Relaxed structures: amorphous SiO2/HfO2 with an oxide layer of 75% Ta and 25% Po

Each slab has the added oxide between SiO2 below and HfO2 above. Learned potentials melted, quenched and relaxed it. DFT then relaxed only its middle, for up to 12 steps.

A slab (Hf24O115Po2Si24Ta6), relaxed in r2SCAN:
171
Lattice="10.5 0 0 0 10.5 0 0 0 30" pbc="T T F"
O 10.183 8.895 5.25
O 0.717 1.18 5.474
O 9.416 6.224 5.522
O 10.373 3.712 5.599
O 7.665 4.291 5.871
Si 0.645 10.102 5.946
O 4.187 0.811 5.968
O 5.076 3.48 6.013
Si 9.2 7.764 6.016
O 7.568 8.087 6.07
O 2.205 9.547 6.101
O 2.51 2.918 6.15
Si 9.216 4.729 6.175
Si 0.905 2.618 6.276
O 4.89 8.663 6.423
Si 3.995 2.358 6.542
Si 6.223 4.49 6.619
O 5.842 6.102 6.581
Si 3.746 9.859 6.642
Si 6.169 7.696 6.879
O 10.27 10.38 7.279
O 9.73 7.758 7.551
O 9.373 4.705 7.805
O 0.59 2.769 7.896
O 6.368 3.982 8.147
O 4.166 2.169 8.162
Si 9.988 9.17 8.293
O 3.679 10.112 8.262
O 6.127 0.39 8.444
O 6.428 7.874 8.502
Si 10.389 3.931 8.818
Si 4.596 0.791 8.925
O 0.977 9.071 8.913
O 8.571 9.499 8.97
O 1.167 4.858 9.159
Si 7.445 0.087 9.412
Si 5.945 4.23 9.679
O 8.222 1.446 9.78
O 5.849 5.812 9.831
Si 6.824 7.082 9.916
O 2.697 6.788 9.971
O 8.412 6.764 10.149
O 9.689 3.483 10.194
O 4.511 3.695 10.182
O 4.508 8.814 10.402
O 4.616 0.85 10.526
Si 1.65 5.642 10.461
Si 0.857 9.379 10.567
O 7.063 3.62 10.655
Si 8.381 2.706 10.77
O 6.838 10.021 10.811
O 0.649 0.426 11.01
O 2.478 2.171 11.029
Si 3.337 7.873 10.975
O 10.004 8.638 11.023
O 0.332 6.196 11.199
Si 5.275 10.015 11.192
Si 3.43 3.427 11.327
Si 9.506 7.128 11.323
O 2.125 8.845 11.403
O 2.459 4.707 11.509
O 6.457 7.538 11.461
Si 1.463 1.404 12.02
O 3.973 7.146 12.26
O 8.552 2.398 12.36
Si 5.538 6.954 12.656
O 0.597 2.519 12.793
O 4.181 3.125 12.753
O 5.026 10.055 12.759
O 9.022 7.025 12.852
O 5.739 5.428 13.116
O 2.24 0.592 13.214
Ta 9.591 2.898 13.921
O 5.839 7.844 13.967
O 0.196 9.123 13.953
Ta 4.677 4.21 14.178
Si 5.2 9.312 14.181
O 8.609 4.427 14.377
O 3.345 5.587 14.482
Hf 9.836 7.432 14.614
O 0.746 6.097 14.711
O 3.74 9.173 14.88
Po 1.786 10.005 14.854
O 6.334 10.105 15.029
O 6.124 3.558 15.11
O 0.549 3.609 15.223
O 9.391 1.688 15.309
O 3.305 3.382 15.474
Ta 1.958 4.996 15.612
O 8.336 6.809 15.818
Po 7.485 4.998 16.074
O 1.729 1.286 16.354
O 4.897 1.078 16.522
O 0.444 8.184 16.469
O 5.377 5.9 16.616
Hf 0.04 2.413 16.876
Ta 6.307 10.236 16.922
O 2.356 6.327 16.971
Ta 3.493 2.128 17.05
O 8.134 9.718 17.105
O 5.24 8.815 17.246
O 9.097 3.859 17.395
O 1.66 3.668 17.543
Hf 4.277 7.07 17.623
O 4.649 3.376 17.89
Ta 0.831 7.583 18.153
O 3.185 1.151 18.642
O 10.154 1.204 18.615
O 6.809 0.631 18.727
O 0.071 5.904 18.695
O 6.999 5.706 18.873
O 2.524 7.886 19.032
Hf 8.752 10.032 18.956
O 3.576 5.387 19.135
O 10.346 8.815 19.091
Hf 8.779 4.7 19.294
Hf 5.444 4.321 19.4
Hf 1.604 4.505 19.452
O 5.089 7.531 19.504
O 7.33 3.309 19.745
O 7.759 8.664 19.991
O 10.259 3.616 20.074
O 2.032 2.858 20.439
Hf 6.717 1.544 20.532
O 4.984 2.765 20.543
Hf 6.922 7.032 20.527
Hf 3.433 1.345 20.569
Hf 0.162 1.7 20.56
Hf 3.485 6.862 20.599
O 8.717 0.751 20.85
O 1.836 5.755 21.01
O 8.486 5.779 20.991
O 5.148 0.299 21.067
O 1.65 0.4 21.053
O 5.207 5.655 21.094
O 3.419 1.678 22.7
O 6.919 1.675 22.7
O 10.425 1.68 22.702
O 3.418 6.927 22.698
O 6.922 6.924 22.696
O 10.43 6.93 22.699
O 3.416 4.4 22.897
O 6.918 4.398 22.893
O 10.419 4.401 22.893
O 6.919 9.648 22.894
O 3.42 9.65 22.899
O 10.421 9.65 22.898
Hf 1.67 0.266 23.186
Hf 5.169 0.264 23.185
Hf 8.669 0.262 23.185
Hf 1.668 5.517 23.182
Hf 5.167 5.512 23.178
Hf 8.668 5.513 23.181
Hf 3.415 2.927 24.285
Hf 6.916 2.926 24.285
Hf 10.419 2.929 24.285
Hf 3.42 8.176 24.285
Hf 6.919 8.174 24.283
Hf 10.422 8.178 24.287
O 1.669 1.636 24.658
O 5.167 1.631 24.658
O 8.665 1.631 24.656
O 1.665 4.078 24.712
O 5.167 4.072 24.706
O 8.667 4.073 24.708
O 1.669 6.884 24.659
O 5.17 6.879 24.652
O 8.67 6.881 24.652
O 1.671 9.326 24.715
O 5.171 9.321 24.71
O 8.668 9.322 24.711

A slab (Hf24O115Po2Si24Ta6), relaxed in r2SCAN:
171
Lattice="10.5 0 0 0 10.5 0 0 0 30" pbc="T T F"
O 1.71 0.561 5.385
O 2.025 3.406 5.512
O 8.828 3.955 5.823
O 2.77 6.049 5.775
O 9.518 6.581 5.765
O 4.935 7.755 5.888
O 2.35 8.626 5.893
O 10.242 9.147 5.859
Si 1.447 2 6.106
O 10.325 1.927 6.229
Si 1.227 9.735 6.228
O 7.623 1.511 6.333
Si 3.375 7.465 6.343
O 7.717 8.217 6.439
Si 2.111 4.739 6.489
Si 9.323 7.994 6.547
Si 8.882 2.516 6.6
Si 9.522 5.212 6.607
Si 6.15 8.318 6.859
O 0.576 4.932 6.987
O 5.924 9.937 6.952
Si 6.875 0.625 7.5
O 2.175 1.933 7.563
O 3.033 4.495 7.784
O 1.116 10.161 7.818
O 8.635 5.38 7.975
O 3.365 7.484 7.968
O 9.944 7.774 8.053
O 8.842 2.826 8.198
O 5.944 7.46 8.239
O 8.086 10.448 8.345
O 5.98 1.523 8.492
Si 1.67 0.915 8.715
Si 8.258 4.146 8.95
Si 4.543 7.228 9.058
O 6.67 3.954 9.173
Si 3.378 4.419 9.347
Si 5.792 2.664 9.587
O 4.264 3.103 9.636
Si 9.99 8.348 9.577
O 2.758 0.21 9.677
O 0.811 1.903 9.691
O 4.237 5.758 9.707
O 10.066 9.949 9.801
Si 8.313 10.049 9.954
O 8.463 8.338 10.211
O 2.117 4.117 10.338
O 4.545 8.251 10.309
O 6.605 9.992 10.335
O 8.983 4.419 10.364
O 0.703 7.594 10.396
Si 1.431 2.751 10.918
O 8.492 0.872 11.017
O 6.182 2.282 11.129
Si 5.387 9.38 11.107
Si 2.776 0.185 11.294
O 4.323 10.464 11.669
O 2.344 1.692 11.788
Si 9.372 3.997 11.843
Si 1.344 7.931 11.848
Si 7.473 1.678 11.937
O 0.277 3.233 11.941
O 1.871 9.475 11.933
O 2.586 6.916 12.2
O 8.228 3.05 12.518
O 5.922 8.75 12.533
O 9.496 5.25 12.854
O 0.122 7.678 12.925
O 3.366 4.486 13.035
O 6.948 0.927 13.243
Si 3.475 6.134 13.312
O 5.158 6.296 13.307
Si 9.657 6.637 13.698
Po 4.903 3.411 13.847
O 8.1 7.107 13.925
Ta 6.291 7.73 13.991
O 4.46 1.405 14.136
O 9.684 1.473 14.734
O 3.019 6.592 14.766
O 7.282 9.568 14.821
Ta 6.032 0.731 15.044
O 10.227 6.186 15.142
Po 9.346 3.521 15.188
Ta 9.06 10.24 15.205
O 5.194 8.038 15.415
O 10.237 8.876 15.418
O 6.77 2.334 15.453
O 3.847 3.477 15.526
O 0.812 3.435 15.722
Ta 2.37 2.657 16.364
O 2.132 0.873 16.521
Hf 3.773 7.02 16.61
Hf 0.501 7.319 16.684
O 5.469 0.122 16.756
O 5.132 5.577 16.83
O 8.681 0.18 16.877
O 8.85 4.354 16.904
O 2.112 8.518 16.855
O 1.945 5.905 17.023
O 2.798 3.187 18.081
O 4.401 8.406 18.179
O 10.401 8.801 18.224
Hf 1.767 10.046 18.184
O 10.401 6.27 18.458
O 7.135 8.981 18.529
O 0.176 0.842 18.61
O 7.162 3.757 18.602
O 7.356 6.215 18.596
O 3.618 0.446 18.738
O 7.028 0.92 18.72
O 0.074 3.782 18.695
Hf 5.584 5.11 18.675
Ta 5.463 10.12 18.714
Ta 8.83 4.773 18.894
Hf 1.751 4.993 18.892
O 3.631 5.968 18.867
Hf 8.836 10.228 18.872
O 5.08 3.422 19.828
O 1.981 8.684 19.781
Hf 0.111 7.627 20.045
Hf 3.747 7.623 20.038
Hf 3.485 2.125 20.054
Hf 0.188 2.268 20.105
Hf 6.965 2.355 20.083
Hf 7.173 7.631 20.074
O 8.811 3.492 20.342
O 8.925 8.754 20.346
O 1.948 3.488 20.36
O 5.399 8.863 20.354
O 5.334 0.966 20.502
O 8.87 1.001 20.505
O 1.69 6.243 20.511
O 8.944 6.15 20.498
O 5.517 6.276 20.472
O 1.817 0.958 20.562
O 0.104 2.123 22.178
O 3.61 2.119 22.184
O 7.11 2.126 22.19
O 0.109 7.369 22.175
O 3.619 7.367 22.18
O 7.125 7.374 22.184
O 0.114 4.841 22.376
O 3.615 4.84 22.38
O 7.114 4.847 22.387
O 0.112 10.095 22.369
O 3.617 10.092 22.372
O 7.115 10.096 22.379
Hf 1.863 0.707 22.657
Hf 5.365 0.711 22.67
Hf 8.863 0.715 22.664
Hf 1.864 5.954 22.662
Hf 5.365 5.958 22.669
Hf 8.867 5.962 22.666
Hf 0.111 3.37 23.768
Hf 3.611 3.369 23.772
Hf 7.112 3.376 23.776
Hf 0.115 8.623 23.758
Hf 3.617 8.621 23.762
Hf 7.12 8.624 23.768
O 1.856 2.074 24.133
O 5.358 2.076 24.146
O 8.863 2.081 24.142
O 1.865 7.326 24.128
O 5.37 7.327 24.139
O 8.875 7.33 24.141
O 1.862 4.517 24.196
O 5.359 4.52 24.2
O 8.864 4.524 24.197
O 1.866 9.768 24.183
O 5.365 9.768 24.192
O 8.868 9.774 24.19

A slab (Hf24O115Po2Si24Ta6), relaxed in r2SCAN:
171
Lattice="10.5 0 0 0 10.5 0 0 0 30" pbc="T T F"
O 8.546 9.016 5.235
O 9.991 1.163 5.432
O 8.214 6.169 5.465
O 1.482 3.083 5.86
O 9.409 3.753 5.878
Si 7.879 7.685 5.998
Si 9.007 10.452 5.987
O 6.736 4.058 6.061
O 2.165 5.665 6.144
O 7.59 0.715 6.203
Si 10.462 2.546 6.221
O 6.249 7.796 6.154
Si 8.198 4.75 6.308
O 3.49 7.952 6.447
O 4.088 3.887 6.481
Si 2.477 4.132 6.628
O 5.176 10.099 6.67
Si 4.969 8.501 6.892
Si 2.273 7.023 7.042
Si 5.566 3.624 7.109
O 0.841 7.789 7.091
Si 6.334 0.602 7.222
O 9.816 9.944 7.312
O 5.664 2.043 7.422
O 8.616 7.689 7.436
O 10.492 2.224 7.804
Si 10.016 8.405 7.813
O 8.33 4.993 7.924
O 2.137 4.033 8.213
O 5.89 4.426 8.508
O 4.992 8.235 8.481
O 6.987 0.029 8.587
O 2.608 6.528 8.567
O 1.514 0.406 8.962
Si 0.269 1.422 9.132
Si 7.31 4.896 9.188
Si 3.696 7.593 9.34
O 10.309 8.308 9.392
O 9.493 0.61 9.685
Si 1.822 3.799 9.814
O 2.79 8.822 9.846
Si 7.969 0.047 9.887
O 0.687 2.632 10.131
O 7.839 3.622 10.059
O 6.941 6.182 10.095
Si 2.48 10.362 10.149
O 3.841 0.728 10.195
O 8.081 9.005 10.421
O 1.242 5.18 10.463
O 3.094 3.206 10.62
O 4.393 6.9 10.587
Si 9.421 8.111 10.731
O 5.548 2.646 10.855
O 7.491 1.062 11.042
Si 4.102 2.034 11.15
O 9.465 6.511 11.07
Si 7.118 2.658 11.158
Si 5.798 6.452 11.237
O 1.719 0.067 11.57
Si 0.242 5.639 11.676
O 5.442 5.088 11.989
O 10.064 8.805 12.065
O 6.337 7.564 12.3
O 10.418 4.301 12.507
O 7.595 3.217 12.58
Po 0.203 0.66 12.733
O 4.032 1.496 12.675
O 0.906 6.603 12.84
O 3.179 4.201 13.196
Si 4.616 4.888 13.386
O 1.221 1.97 13.754
Hf 1.349 3.931 13.854
O 5.107 9.841 13.933
O 6.316 1.52 13.968
Po 10.281 8.029 14.013
Ta 6.433 8.493 13.958
O 8.283 8.809 14.007
Si 4.789 0.976 14.052
Si 6.935 3.012 14.063
O 4.392 6.324 14.055
O 0.73 9.803 14.133
O 5.667 4.015 14.275
O 8.037 3.174 15.18
O 4.004 1.45 15.355
O 6.185 7.438 15.379
O 0.801 4.591 15.54
Ta 4.482 6.397 16.048
O 3.704 4.653 16.144
O 3.185 7.626 16.279
O 7.347 0.394 16.527
O 9.975 1.328 16.522
O 1.405 9.799 16.845
Hf 8.205 2.189 16.937
Hf 4.026 2.849 16.922
O 1.84 2.641 17.213
O 5.995 2.601 17.301
O 5.066 9.424 17.345
Ta 0.685 4.403 17.488
O 5.437 6.16 17.627
O 0.418 6.253 17.63
Ta 0.903 0.907 17.687
Hf 3.133 9.204 17.685
O 9.54 3.665 17.866
Ta 6.601 10.269 18.143
O 2.793 0.545 18.611
O 7.918 9.228 18.735
O 4.099 3.363 18.831
O 8.003 6.857 18.783
O 7.761 1.458 18.875
O 2.777 7.809 19.026
O 1.756 4.649 19.078
O 10.446 0.643 19.22
O 7.102 4.373 19.319
Ta 6.37 6.254 19.341
O 5.373 0.649 19.5
Hf 6.037 2.655 19.546
Hf 0.963 6.728 19.534
O 5.648 8.008 19.882
O 10.482 8.377 19.96
O 4.717 5.696 20.417
Hf 8.639 7.991 20.424
O 9.971 5.876 20.498
Hf 3.558 0.997 20.599
Hf 8.948 1.095 20.606
Hf 3.268 4.224 20.552
O 9.927 2.813 20.69
Hf 8.752 4.352 20.674
Hf 3.88 7.689 20.742
O 2.256 2.494 21.063
O 7.457 2.537 21.131
O 4.756 2.695 21.062
O 2.319 6.212 21.098
O 7.438 6.216 21.148
O 3.035 9.591 21.051
O 7.962 9.762 21.17
O 3.53 0.876 22.756
O 8.782 0.879 22.765
O 3.529 4.38 22.758
O 8.779 4.382 22.765
O 3.531 7.879 22.757
O 8.781 7.878 22.764
O 1.002 0.884 22.956
O 6.254 0.886 22.956
O 1.001 4.383 22.953
O 6.253 4.385 22.956
O 1.003 7.882 22.955
O 6.255 7.885 22.958
Hf 2.116 2.634 23.241
Hf 7.368 2.634 23.248
Hf 2.117 6.133 23.241
Hf 7.369 6.134 23.25
Hf 2.118 9.633 23.242
Hf 7.37 9.634 23.249
Hf 4.781 0.882 24.342
Hf 10.034 0.883 24.348
Hf 4.782 4.383 24.342
Hf 10.034 4.383 24.347
Hf 4.782 7.883 24.343
Hf 10.034 7.882 24.347
O 3.487 2.631 24.712
O 8.738 2.635 24.721
O 3.488 6.135 24.713
O 8.739 6.135 24.723
O 3.488 9.631 24.714
O 8.74 9.63 24.722
O 0.68 2.634 24.769
O 5.928 2.634 24.77
O 0.681 6.132 24.768
O 5.928 6.133 24.77
O 0.68 9.634 24.768
O 5.928 9.636 24.769

A slab (Hf24O115Po2Si24Ta6), relaxed in r2SCAN:
171
Lattice="10.5 0 0 0 10.5 0 0 0 30" pbc="T T F"
O 1.194 2.421 5.299
O 9.444 0.815 5.658
O 3.773 2.955 5.724
O 1.853 4.984 5.681
O 1.628 7.661 5.776
O 5.391 8.342 5.932
Si 2.246 3.444 6.016
O 3.962 6.274 6.003
O 7.312 9.922 5.957
O 5.031 0.62 6.072
Si 0.433 1.247 6.12
O 1.341 10.381 6.077
O 9.752 8.802 6.247
Si 2.404 6.354 6.371
O 6.418 5.698 6.503
Si 0.856 8.887 6.515
Si 5.823 9.786 6.546
Si 8.786 10.09 6.51
Si 4.861 2.137 6.631
O 6.269 3.005 6.643
Si 5.295 6.881 6.646
Si 6.443 4.4 7.496
O 0.125 1.775 7.624
O 2.088 3.343 7.615
O 2.34 6.485 8
O 1.108 8.76 8.112
O 8.699 10.322 8.125
O 4.353 1.982 8.182
O 5.27 7.155 8.248
O 5.719 9.681 8.175
O 5.158 4.375 8.491
O 7.704 4.504 8.527
Si 0.986 2.712 8.604
Si 1.553 7.498 9.014
Si 5.941 8.342 9.104
Si 4.838 2.99 9.325
O 0.121 3.906 9.251
O 7.515 8.317 9.444
O 0.397 6.594 9.598
Si 8.499 9.629 9.567
O 1.531 1.768 9.786
O 6.079 2.215 10.002
Si 7.661 4.577 10.228
Si 10.439 5.19 10.225
O 2.528 8.073 10.158
O 7.894 0.373 10.357
O 5.089 8.602 10.442
O 9.777 9.111 10.392
O 3.862 3.252 10.549
O 8.901 5.52 10.586
O 3.377 0.135 10.722
O 8.206 3.12 10.823
Si 7.325 1.747 10.9
Si 3.604 9.038 10.902
Si 2.064 1.053 11.13
O 6.354 5.148 11.081
O 0.728 4.886 11.6
O 1.053 10.442 11.682
Si 10.472 9.253 11.858
O 2.393 2.232 12.233
Si 3.852 2.998 12.171
O 0.562 7.773 12.238
O 7.138 1.396 12.447
O 3.47 8.611 12.461
O 4.246 4.537 12.673
Si 5.712 5.418 12.65
Po 1.765 6.272 12.809
O 4.763 1.929 12.952
O 5.358 7.015 13.038
O 9.492 9.673 13.05
O 5.598 9.876 13.435
Si 5.982 0.99 13.51
Po 9.515 3.524 13.594
O 6.798 4.745 13.62
Si 4.703 8.485 13.56
O 10.119 1.669 13.717
O 0.717 4.864 14.22
O 1.744 7.012 14.704
O 1.394 10.138 14.657
Ta 9.924 10.312 14.828
O 6.585 1.564 14.877
O 8.058 6.653 14.868
O 3.903 8.552 14.975
O 8.555 3.615 15.324
O 8.294 9.346 15.327
O 5.121 5.504 15.487
Ta 6.827 5.234 15.647
Ta 2.136 8.819 15.815
O 0.023 8.732 15.994
O 9.366 1.115 16.125
Ta 1.057 5.641 16.119
Ta 8.66 7.759 16.301
Ta 7.66 1.89 16.489
O 9.885 6.165 16.573
O 1.546 4.099 16.944
O 6.788 3.643 16.969
O 7.051 6.74 17.008
O 6.806 0.348 17.07
O 1.951 7.132 17.073
O 2.463 9.868 17.284
O 8.553 8.336 18.265
O 8.15 2.013 18.505
O 0.379 1.849 18.797
O 2.881 1.933 18.812
O 2.882 5.325 18.933
O 8.155 5.292 18.932
O 5.649 5.372 18.931
O 5.888 8.872 18.948
Hf 6.822 0.226 19.042
Hf 1.671 0.255 19.009
O 5.656 1.907 19.004
O 0.377 5.375 18.96
O 0.73 8.844 18.994
Hf 1.721 3.623 19.084
Hf 7.009 7.019 19.083
Hf 6.892 3.684 19.167
Hf 1.633 6.961 19.16
O 8.475 0.008 20.194
Hf 9.574 1.847 20.315
O 3.231 7.371 20.289
Hf 9.665 8.802 20.295
O 3.223 10.407 20.251
Hf 4.228 1.883 20.386
Hf 9.505 5.307 20.419
Hf 4.295 5.365 20.38
Hf 4.555 8.866 20.472
O 8.377 3.488 20.618
O 3.139 3.602 20.649
O 8.432 7.186 20.582
O 0.452 0.166 20.811
O 0.423 3.562 20.79
O 5.698 0.145 20.872
O 5.645 3.651 20.853
O 0.444 7.082 20.867
O 5.712 7.088 20.862
O 4.533 1.861 22.509
O 9.784 1.862 22.508
O 4.532 5.364 22.508
O 9.782 5.364 22.507
O 4.532 8.861 22.507
O 9.783 8.864 22.506
O 1.811 1.855 22.704
O 7.061 1.856 22.705
O 1.811 5.354 22.703
O 7.061 5.354 22.706
O 1.811 8.855 22.703
O 7.061 8.855 22.703
Hf 0.697 0.105 22.992
Hf 5.948 0.104 22.991
Hf 0.698 3.605 22.992
Hf 5.948 3.606 22.993
Hf 0.699 7.105 22.99
Hf 5.948 7.105 22.992
Hf 3.284 1.854 24.094
Hf 8.535 1.855 24.093
Hf 3.283 5.354 24.093
Hf 8.534 5.355 24.092
Hf 3.284 8.853 24.092
Hf 8.534 8.855 24.092
O 2.139 0.104 24.518
O 4.58 0.106 24.464
O 7.389 0.105 24.516
O 9.83 0.11 24.465
O 2.138 3.604 24.518
O 4.579 3.609 24.465
O 7.389 3.605 24.52
O 9.83 3.61 24.462
O 2.139 7.103 24.516
O 4.579 7.109 24.465
O 7.389 7.105 24.517
O 9.83 7.11 24.463

A slab (Hf24O115Po2Si24Ta6), relaxed in r2SCAN:
171
Lattice="10.5 0 0 0 10.5 0 0 0 30" pbc="T T F"
O 4.05 3.231 5.349
O 6.595 4.036 5.421
O 1.349 4.02 5.601
O 7.47 6.649 5.612
O 6.12 1.372 5.758
O 3.249 5.728 5.832
O 5.039 7.69 5.767
Si 5.555 2.891 5.934
O 9.084 4.483 6.02
O 6.96 9.418 5.968
Si 2.902 4.169 6.081
Si 7.578 5.099 6.186
Si 6.583 7.89 6.248
O 8.576 0.774 6.44
Si 0.034 3.964 6.586
Si 3.808 7.034 6.596
Si 7.029 0.372 6.694
O 2.605 8.134 6.705
O 0.534 10.145 6.938
O 0.008 2.388 6.973
Si 9.966 0.881 7.25
O 5.448 2.96 7.54
Si 1.488 8.949 7.591
O 2.979 3.756 7.673
O 6.995 5.216 7.721
O 0.316 5.029 7.777
O 6.71 7.757 7.872
O 4.504 6.445 7.97
O 0.514 7.755 8.147
O 6.599 0.377 8.319
Si 6.077 6.374 8.439
Si 4.164 3.02 8.497
O 2.411 9.719 8.677
O 9.461 0.794 8.78
Si 0.559 6.25 8.788
O 3.743 1.508 8.905
Si 2.521 0.618 9.549
O 2.052 6.186 9.48
O 1.091 1.428 9.686
O 4.476 3.819 9.862
Si 6.968 0.638 10.004
O 9.995 6.066 10.024
O 6.227 6.269 9.986
Si 10.044 0.884 10.259
O 6.232 2.035 10.424
O 8.439 0.961 10.75
O 6.442 9.811 10.856
O 2.944 0.162 11.045
Si 2.461 6.511 11.022
Si 5.337 3.198 11.101
O 2.313 8.103 11.31
O 3.961 6.11 11.441
Si 5.584 6.067 11.431
O 0.162 0.166 11.562
Si 10.23 5.988 11.634
O 6.001 4.527 11.818
O 1.323 5.725 11.901
Si 2.962 9.394 12.036
O 4.407 2.473 12.182
O 6.231 7.329 12.227
O 9.872 7.446 12.244
Si 6.054 8.98 12.236
O 9.296 4.893 12.379
O 4.471 9.144 12.476
O 9.454 2.453 13.323
Po 0.528 1.023 13.409
O 2.117 9.72 13.414
O 2.17 2.437 13.546
O 6.825 9.519 13.55
Si 3.785 2.442 13.666
Si 8.998 3.957 13.674
Si 9.825 8.017 13.738
O 9.629 9.631 13.845
O 7.425 4.015 14.217
O 4.321 1.136 14.475
O 4.515 3.729 14.453
O 0.69 7.601 14.579
O 8.538 7.554 14.588
O 9.79 4.515 14.992
Ta 7.864 9.312 15.183
O 3.584 8.101 15.31
Ta 1.885 8.842 15.3
Ta 6.02 4.256 15.472
O 1.31 0.263 15.576
O 5.356 5.97 15.929
O 6.65 0.228 16.061
O 9.208 10.224 16.233
Po 4.822 0.825 16.47
O 5.866 2.767 16.597
O 7.258 8.307 16.627
O 9.393 2.329 16.68
Ta 9.383 4.236 16.823
O 7.619 5.004 16.914
Ta 0.08 0.829 16.959
O 2.899 5.95 17.015
Ta 4.283 7.199 16.953
O 1.675 8.759 17.153
O 4.83 9.113 17.367
O 1.359 2.171 17.488
O 0.248 5.146 17.596
Hf 6.713 9.177 18.353
O 5.638 6.91 18.459
O 5.601 0.719 18.626
O 0.199 10.448 18.619
O 8.606 3.708 18.839
Hf 1.976 5.639 18.791
O 8.057 0.288 18.932
O 3.285 3.856 18.928
O 3.237 7.486 18.883
O 6.036 3.9 19.028
O 8.1 7.513 19.043
O 2.855 0.393 19.145
Hf 7.174 5.625 19.064
Hf 7.003 2.114 19.25
Hf 1.786 9.039 19.268
Hf 1.949 2.346 19.363
O 0.725 7.125 19.442
O 0.966 4.212 19.901
O 5.623 9.091 20.169
Hf 9.523 0.244 20.405
Hf 4.443 0.34 20.416
O 0.286 1.896 20.45
Hf 9.707 3.684 20.529
Hf 4.584 3.945 20.481
Hf 4.561 7.336 20.453
Hf 9.527 7.54 20.476
O 5.669 2.058 20.732
O 5.842 5.726 20.696
O 0.355 9.206 20.707
O 8.658 5.577 20.773
O 3.206 5.664 20.83
O 8.313 2.088 20.902
O 3.162 9.06 20.934
O 3.21 2.175 20.983
O 8.366 9.142 21.024
O 4.314 0.366 22.597
O 9.563 0.367 22.59
O 4.312 3.863 22.598
O 9.561 3.864 22.593
O 4.309 7.361 22.591
O 9.559 7.362 22.586
O 1.784 0.366 22.791
O 7.031 0.362 22.788
O 1.782 3.864 22.792
O 7.031 3.861 22.79
O 1.778 7.364 22.781
O 7.029 7.363 22.78
Hf 2.898 2.115 23.082
Hf 8.147 2.113 23.075
Hf 2.895 5.615 23.075
Hf 8.145 5.613 23.069
Hf 2.896 9.113 23.073
Hf 8.145 9.112 23.067
Hf 0.309 0.362 24.178
Hf 5.56 0.36 24.182
Hf 0.307 3.863 24.181
Hf 5.559 3.862 24.183
Hf 0.306 7.363 24.173
Hf 5.559 7.361 24.175
O 9.508 5.618 24.548
O 4.262 9.111 24.548
O 9.511 9.114 24.543
O 1.452 2.114 24.605
O 4.261 2.116 24.561
O 6.704 2.11 24.601
O 9.51 2.115 24.552
O 1.451 5.616 24.599
O 4.26 5.616 24.553
O 6.703 5.614 24.597
O 1.453 9.11 24.598
O 6.705 9.109 24.598
